Relaxed structures from a DFT study of Ta in place of Nb at the 180° domain wall on (11-20) in R3c LiNbO3

They can include metastable forms and reference structures, such as a clean host or a free molecule. Learned potentials proposed many of the starting structures, and made any amorphous part.

The defect with the wall at one place (Li44Nb43O132Ta), relaxed in r2SCAN+rVV10:
220
Lattice="9.2254 2.9541 0 -9.2254 5.9081 0 4.6119 1.4767 28.1051" pbc="T T T"
O -1.565 2.261 0.29
O 3.054 4.897 0.336
O -6.178 5.215 0.289
O -1.559 7.851 0.335
O 3.153 2.047 0.623
O -1.46 5.001 0.623
Nb 4.099 3.543 1.243
Nb -0.515 6.498 1.242
Nb -2.806 3.518 1.303
Li 0.19 3.573 1.326
Li 7.06 3.579 1.293
Nb -7.419 6.472 1.304
Li -4.421 6.526 1.327
Li 2.446 6.533 1.294
O 5.475 4.985 1.957
O 0.862 7.939 1.956
O 5.456 2.273 2.209
O 0.843 5.227 2.209
O 0.882 1.932 2.26
O -3.731 4.886 2.26
O -1.418 3.396 2.822
O -6.031 6.35 2.821
O 3.191 3.757 2.926
O -1.422 6.71 2.926
O 7.788 3.507 3.162
O 3.176 6.461 3.163
Nb -0.523 2.04 3.829
Li 2.499 2.08 3.818
Nb -5.135 4.993 3.829
Li -2.114 5.034 3.819
Nb 1.777 4.995 3.832
Li 4.769 4.981 3.839
Nb -2.835 7.95 3.833
Li 0.156 7.934 3.838
O 0.888 3.486 4.5
O -3.724 6.441 4.5
O 0.88 0.768 4.731
O -3.732 3.723 4.733
O 5.518 3.39 4.836
O 0.906 6.344 4.837
O 3.208 4.876 5.4
O -1.404 7.83 5.4
O -1.414 2.256 5.472
O -6.027 5.212 5.473
O 3.195 2.013 5.72
O -1.417 4.966 5.721
Nb 1.771 0.58 6.386
Nb -2.841 3.534 6.388
Li 0.17 3.537 6.39
Nb 4.082 3.531 6.384
Li 7.085 3.533 6.38
Li -4.442 6.49 6.39
Nb -0.53 6.485 6.384
Li 2.472 6.487 6.378
O 5.508 4.97 7.054
O 0.895 7.925 7.053
O 5.507 2.248 7.296
O 0.894 5.202 7.297
O 0.893 1.917 7.377
O -3.719 4.871 7.378
O -1.412 3.392 7.954
O 3.198 3.723 8.034
O -6.026 6.349 7.952
O -1.414 6.678 8.033
O 7.816 3.493 8.278
O 3.202 6.447 8.275
Nb -0.531 2.055 8.945
Li 2.474 2.057 8.943
Nb 6.389 2.054 8.948
Nb -5.15 5.012 8.943
Li -2.137 5.012 8.94
Nb 1.776 5.01 8.948
Li 4.777 5.011 8.95
Li 0.168 7.97 8.954
O 0.887 3.493 9.611
O -3.726 6.444 9.609
O 5.515 3.401 9.93
O 10.119 3.74 9.86
O 0.899 6.355 9.93
O 5.504 6.689 9.858
O 3.213 4.87 10.493
O -1.401 7.822 10.493
O 7.798 5.202 10.6
O 3.184 8.152 10.595
O 3.195 2.011 10.826
O -1.423 4.965 10.83
Nb 4.081 3.518 11.496
Li 7.078 3.503 11.493
Li 0.195 3.56 11.512
Li -4.427 6.517 11.506
Nb -0.529 6.472 11.496
Li 2.469 6.459 11.501
Nb 6.399 6.466 11.498
Nb 1.786 9.424 11.511
O 5.483 4.986 12.168
O 0.864 7.94 12.168
O 5.497 2.282 12.404
O 0.881 5.235 12.402
O 0.881 1.921 12.507
O -3.734 4.873 12.509
O -1.429 3.413 13.071
O 3.151 3.751 13.119
O -6.044 6.365 13.062
O -1.465 6.707 13.12
O 7.778 3.512 13.38
O 3.164 6.462 13.379
Li 2.5 2.098 14.002
Nb 8.731 5.006 14.03
Li -2.088 5.052 14.006
Li 4.748 5.056 14.034
Li 0.139 8.015 14.036
Ta 4.138 7.958 14.027
Nb 6.41 2.076 14.085
Nb 1.8 5.036 14.083
O 0.847 3.529 14.699
O -3.776 6.476 14.701
O 5.357 3.419 14.994
O 9.96 3.74 15.043
O 0.74 6.375 14.994
O 5.346 6.694 15.038
O 3.075 4.857 15.626
O -1.542 7.811 15.624
O 7.681 5.181 15.669
O 3.075 8.136 15.663
O 2.97 2.117 15.955
O -1.644 5.072 15.955
Li 1.324 3.548 16.649
Li 8.29 3.54 16.622
Nb 4.314 3.601 16.636
Li 3.675 6.493 16.624
Nb 6.638 6.529 16.579
Nb -0.297 6.554 16.639
Nb 2.028 9.479 16.57
Li -3.286 6.505 16.654
O 5.261 5.09 17.288
O 0.649 8.043 17.287
O 9.896 4.848 17.543
O 5.281 7.802 17.541
O 5.239 2.232 17.59
O 0.627 5.185 17.589
O 2.928 3.725 18.153
O -1.686 6.68 18.151
O 7.547 6.318 18.259
O 2.933 9.269 18.259
O 7.561 3.616 18.493
O 2.947 6.568 18.494
Li 3.623 2.088 19.148
Nb 6.642 2.132 19.16
Li -0.987 5.044 19.151
Nb 2.031 5.083 19.161
Li 5.962 5.091 19.171
Nb 8.963 5.078 19.162
Li 1.352 8.045 19.169
Nb 4.346 8.034 19.163
O 0.624 3.631 19.834
O -3.988 6.584 19.833
O 5.238 3.396 20.06
O 0.625 6.349 20.059
O 9.834 3.729 20.173
O 5.22 6.684 20.173
O 7.531 5.196 20.736
O 2.919 8.149 20.737
O 2.93 4.866 20.797
O -1.683 7.819 20.796
O 2.926 2.146 21.048
O -1.686 5.101 21.048
Li 1.35 3.582 21.727
Nb 4.348 3.586 21.722
Li 8.27 3.583 21.708
Li -3.262 6.536 21.726
Nb -0.265 6.54 21.721
Li 3.657 6.537 21.708
Nb 6.654 6.54 21.712
Nb 2.042 9.495 21.715
O 5.234 5.1 22.387
O 0.621 8.054 22.386
O 9.849 4.864 22.638
O 5.236 7.819 22.638
O 5.226 2.241 22.698
O 0.613 5.195 22.698
O 2.915 3.73 23.261
O -1.698 6.684 23.261
O 7.545 6.349 23.374
O 2.933 9.304 23.375
O 7.544 3.63 23.6
O 2.932 6.584 23.601
Li 3.658 2.137 24.265
Li 5.932 5.043 24.287
Li -0.955 5.091 24.265
Nb 2.042 5.08 24.271
Nb 8.949 5.085 24.275
Nb -2.571 8.034 24.271
Li 1.318 7.997 24.287
Nb 4.338 8.037 24.276
O 0.643 3.614 24.94
O -3.97 6.568 24.941
O 5.242 3.361 25.175
O 0.629 6.315 25.175
O 9.845 3.725 25.285
O 5.233 6.679 25.284
O 7.546 5.186 25.843
O 2.934 8.14 25.844
O 2.977 4.846 25.892
O -1.636 7.8 25.892
O 12.182 5.088 26.146
O 7.569 8.042 26.145
Li 1.37 3.539 26.809
Li 8.241 3.548 26.776
Nb 11.235 3.602 26.798
Li -3.243 6.492 26.81
Li 3.629 6.502 26.776
Nb 6.623 6.557 26.8
Nb 4.333 3.575 26.861
Nb -0.281 6.529 26.862
O 5.279 5.07 27.48
O 0.666 8.025 27.48
O 5.378 2.221 27.766
O 9.998 4.858 27.813
O 0.765 5.175 27.766
O 5.385 7.812 27.813

The defect with the wall at one place (Li44Nb43O132Ta), relaxed in r2SCAN+rVV10:
220
Lattice="9.2254 2.9541 0 -9.2254 5.9081 0 4.6119 1.4767 28.1051" pbc="T T T"
O -1.568 2.262 0.293
O 3.056 4.896 0.335
O -6.18 5.215 0.292
O -1.558 7.85 0.334
O 3.151 2.048 0.622
O -1.462 5.002 0.622
Nb 4.1 3.54 1.246
Nb -0.516 6.497 1.245
Nb -2.81 3.518 1.298
Li 0.187 3.571 1.326
Li 7.062 3.581 1.294
Nb -7.423 6.472 1.3
Li -4.424 6.524 1.326
Li 2.448 6.534 1.296
O 5.473 4.985 1.957
O 0.86 7.938 1.956
O 5.456 2.272 2.208
O 0.843 5.226 2.208
O 0.882 1.933 2.261
O -3.731 4.886 2.261
O -1.419 3.396 2.821
O -6.032 6.35 2.821
O 3.189 3.757 2.926
O -1.423 6.71 2.926
O 7.787 3.506 3.162
O 3.174 6.46 3.163
Nb -0.524 2.041 3.826
Li 2.495 2.079 3.816
Nb -5.136 4.994 3.826
Li -2.118 5.032 3.817
Nb 1.775 4.996 3.832
Li 4.769 4.984 3.838
Li 0.156 7.937 3.836
Nb -2.838 7.952 3.834
O 0.887 3.487 4.5
O -3.725 6.442 4.5
O 0.881 0.767 4.729
O -3.731 3.723 4.731
O 5.513 3.39 4.836
O 0.902 6.344 4.837
O 3.204 4.878 5.402
O -1.409 7.833 5.402
O -1.414 2.256 5.471
O -6.026 5.211 5.471
O 3.193 2.016 5.719
O -1.418 4.969 5.72
Nb 1.771 0.58 6.384
Nb -2.84 3.534 6.387
Li 0.165 3.533 6.389
Nb 4.078 3.534 6.384
Li 7.085 3.539 6.382
Li -4.449 6.487 6.389
Nb -0.533 6.488 6.383
Li 2.472 6.493 6.379
O 5.509 4.967 7.051
O 0.896 7.922 7.052
O 5.5 2.247 7.299
O 0.887 5.2 7.299
O 0.894 1.917 7.372
O -3.717 4.871 7.372
O -1.409 3.39 7.948
O -6.024 6.348 7.946
O 3.201 3.727 8.04
O -1.412 6.681 8.039
O 7.812 3.487 8.283
O 3.199 6.441 8.278
Nb -0.531 2.053 8.945
Li 2.478 2.054 8.944
Nb 6.383 2.054 8.944
Nb -5.15 5.01 8.942
Li -2.132 5.011 8.941
Nb 1.771 5.011 8.944
Li 4.786 5.01 8.945
Li 0.177 7.968 8.948
O 0.892 3.489 9.608
O -3.722 6.441 9.607
O 5.508 6.682 9.848
O 5.51 3.394 9.94
O 10.123 3.732 9.852
O 0.893 6.348 9.94
O 3.203 4.874 10.514
O -1.412 7.826 10.515
O 7.804 5.203 10.591
O 3.19 8.152 10.585
O 3.204 2.015 10.833
O -1.414 4.97 10.836
Li 0.169 3.542 11.508
Nb 4.076 3.534 11.5
Li 7.087 3.533 11.497
Nb 11.001 3.533 11.514
Li -4.455 6.498 11.504
Nb -0.535 6.489 11.501
Li 2.476 6.488 11.507
Nb 6.388 6.484 11.499
O 5.5 4.974 12.167
O 0.881 7.926 12.169
O 5.507 2.262 12.417
O 0.89 5.214 12.415
O 0.894 1.928 12.485
O -3.725 4.88 12.49
O -1.407 3.396 13.05
O -6.021 6.344 13.044
O 3.189 3.724 13.156
O -1.428 6.678 13.158
O 7.803 3.493 13.389
O 3.19 6.443 13.393
Li 2.464 2.031 14.046
Li -2.128 4.985 14.049
Nb 6.399 2.049 14.06
Nb 1.789 5.007 14.058
Li 4.797 5.032 14.073
Nb 8.696 5.005 14.054
Li 0.186 7.988 14.073
Ta 4.112 7.954 14.05
O 0.869 3.512 14.719
O -3.756 6.463 14.72
O 10.103 3.76 14.963
O 5.487 6.721 14.963
O 5.5 3.4 15.066
O 0.884 6.353 15.067
O 3.187 4.889 15.629
O -1.428 7.842 15.626
O 7.758 5.232 15.677
O 3.148 8.189 15.678
O 3.166 2.036 15.931
O -1.448 4.989 15.929
Nb 4.108 3.519 16.59
Li 0.156 3.58 16.589
Li 7.107 3.571 16.56
Li -4.469 6.537 16.598
Nb -0.503 6.472 16.59
Li 2.502 6.528 16.558
Nb 1.802 9.436 16.63
Nb 6.41 6.498 16.655
O 5.457 5.006 17.266
O 0.842 7.958 17.267
O 5.351 2.266 17.594
O 9.979 4.894 17.551
O 0.736 5.218 17.595
O 5.362 7.853 17.555
O 3.066 3.703 18.226
O 7.692 6.34 18.179
O -1.547 6.658 18.225
O 3.08 9.29 18.186
O 7.586 3.599 18.512
O 2.973 6.551 18.512
Nb 2.023 5.06 19.137
Nb -2.59 8.015 19.137
Li 3.675 2.068 19.186
Li -0.934 5.02 19.186
Li 5.934 5.028 19.221
Nb 8.944 5.075 19.181
Li 1.319 7.982 19.217
Nb 4.316 8.04 19.193
O 0.652 3.61 19.845
O -3.959 6.566 19.849
O 5.277 3.369 20.098
O 0.665 6.324 20.097
O 9.856 3.71 20.155
O 5.241 6.666 20.157
O 7.544 5.204 20.708
O 2.93 8.156 20.716
O 2.939 4.843 20.811
O -1.67 7.8 20.81
O -1.666 5.089 21.049
O 2.946 2.133 21.05
Li 1.358 3.611 21.731
Nb 4.344 3.603 21.729
Li 8.246 3.571 21.701
Nb 11.259 3.605 21.722
Li 3.635 6.522 21.703
Li -3.252 6.564 21.733
Nb -0.268 6.558 21.727
Nb 6.647 6.556 21.711
O 5.245 5.103 22.395
O 0.633 8.057 22.396
O 9.857 4.864 22.628
O 5.245 7.819 22.629
O 5.218 2.244 22.72
O 0.606 5.199 22.719
O 2.912 3.722 23.274
O -1.7 6.676 23.273
O 7.551 6.341 23.363
O 2.939 9.297 23.367
O 7.551 3.625 23.598
O 2.938 6.581 23.598
Li 3.668 2.134 24.263
Li 5.941 5.044 24.29
Li -0.947 5.088 24.26
Nb 2.038 5.081 24.267
Nb 8.949 5.083 24.277
Nb -2.575 8.034 24.267
Li 1.327 7.996 24.291
Nb 4.341 8.033 24.277
O 0.64 3.61 24.943
O -3.972 6.563 24.945
O 5.247 3.365 25.182
O 0.634 6.319 25.182
O 9.849 3.724 25.28
O 5.237 6.677 25.28
O 7.549 5.188 25.837
O 2.936 8.141 25.838
O 2.972 4.845 25.896
O -1.641 7.799 25.896
O 12.183 5.087 26.145
O 7.571 8.041 26.144
Li 1.368 3.542 26.809
Li 8.236 3.549 26.776
Nb 11.236 3.604 26.8
Li -3.246 6.495 26.81
Li 3.624 6.503 26.776
Nb 6.625 6.559 26.805
Nb 4.328 3.581 26.858
Nb -0.285 6.536 26.859
O 5.279 5.073 27.48
O 0.666 8.027 27.481
O 5.373 2.223 27.768
O 9.998 4.858 27.81
O 0.76 5.177 27.768
O 5.386 7.811 27.81
